Relaxed point defects in Hg3Te8Na16 (R-3m)

Each is one defect in a periodic cell, named by the atoms that it adds and removes. Nearby atoms may have rearranged, and its site needn't be the most stable one. Unless it was free, the lattice is the bulk crystal's, which may come from another functional.

One Te vacancy (Hg12Na64Te31), relaxed in r2SCAN+rVV10:
107
Lattice="10.2647 0 0 -5.1324 8.8895 0 20.5295 -11.8527 36.7814" pbc="T T T"
Hg 10.265 0 0.345
Hg 0 5.926 0.536
Hg 2.791 1.612 0.561
Hg 7.473 1.612 0.561
Hg 5.132 5.666 0.561
Na 0 2.933 2.649
Na 5.132 2.963 2.55
Na -2.592 7.423 2.649
Na 2.592 7.423 2.649
Te 0 5.926 3.712
Te 2.563 1.48 3.805
Te 7.701 1.48 3.805
Te 5.132 5.93 3.805
Na 5.132 0.006 4.809
Na 10.265 0 4.844
Na 2.571 4.442 4.809
Na 7.693 4.442 4.809
Na 2.564 1.48 6.948
Na 7.701 1.48 6.948
Na 0 5.926 6.911
Na 5.132 5.929 6.948
Te 5.132 -0.006 7.975
Te 10.265 0 7.999
Te 2.561 4.448 7.975
Te 7.704 4.448 7.975
Na 7.696 -1.483 9.026
Na 12.834 -1.483 9.026
Na 5.132 2.963 9.015
Na 10.265 2.966 9.026
Na 5.132 -0.002 11.115
Na 10.265 0 11.126
Na 2.565 4.446 11.115
Na 7.7 4.446 11.115
Te 7.697 -1.482 12.175
Te 12.832 -1.482 12.175
Te 5.132 2.963 12.166
Te 10.265 2.965 12.175
Na 10.265 -2.964 13.212
Na 15.397 -2.963 13.217
Na 7.697 1.482 13.212
Na 12.832 1.482 13.212
Na 7.698 -1.482 15.31
Na 12.832 -1.482 15.31
Na 5.132 2.963 15.305
Na 10.265 2.964 15.31
Te 10.265 -2.964 16.362
Te 15.397 -2.963 16.368
Te 7.697 1.482 16.362
Te 12.832 1.482 16.362
Na 12.83 -4.445 17.406
Na 17.964 -4.445 17.406
Na 10.265 0 17.4
Na 15.397 0.001 17.406
Na 10.265 -2.965 19.498
Na 15.397 -2.963 19.504
Na 7.697 1.482 19.498
Na 12.832 1.482 19.498
Te 10.265 0 20.544
Te 12.829 -4.446 20.557
Te 17.966 -4.446 20.557
Te 15.397 0.003 20.557
Na 15.397 -5.928 21.591
Na 20.529 -5.926 21.606
Na 12.829 -1.481 21.591
Na 17.965 -1.481 21.591
Na 12.826 -4.448 23.694
Na 17.968 -4.448 23.694
Na 10.265 0 23.678
Na 15.397 0.006 23.694
Te 15.397 -5.934 24.734
Te 12.824 -1.478 24.734
Te 17.97 -1.478 24.734
Te 20.529 -5.926 24.774
Na 15.397 -2.963 25.741
Na 17.957 -7.412 25.8
Na 23.102 -7.412 25.8
Na 20.529 -2.955 25.8
Na 15.397 -5.936 27.868
Na 20.529 -5.926 27.918
Na 12.822 -1.477 27.868
Na 17.972 -1.477 27.868
Te 15.397 -2.963 28.843
Te 17.94 -7.421 28.967
Te 23.119 -7.421 28.967
Te 20.529 -2.937 28.967
Na 20.529 -8.896 29.928
Na 17.958 -4.442 29.928
Na 23.101 -4.442 29.928
Na 25.662 -8.89 30.009
Na 15.397 -2.963 31.92
Na 17.966 -7.407 32.17
Na 23.093 -7.407 32.17
Na 20.529 -2.966 32.17
Te 20.529 -8.915 33.029
Te 17.941 -4.432 33.029
Te 23.118 -4.432 33.029
Hg 25.662 -8.89 33.472
Na 22.794 -10.545 34.337
Na 28.53 -10.545 34.337
Na 20.529 -5.926 34.25
Na 25.662 -5.578 34.337
Hg 25.662 -11.22 35.513
Hg 23.644 -7.724 35.513
Hg 27.68 -7.724 35.513
Hg 20.529 -8.739 36.367
Hg 18.094 -4.52 36.367
Hg 22.965 -4.52 36.367
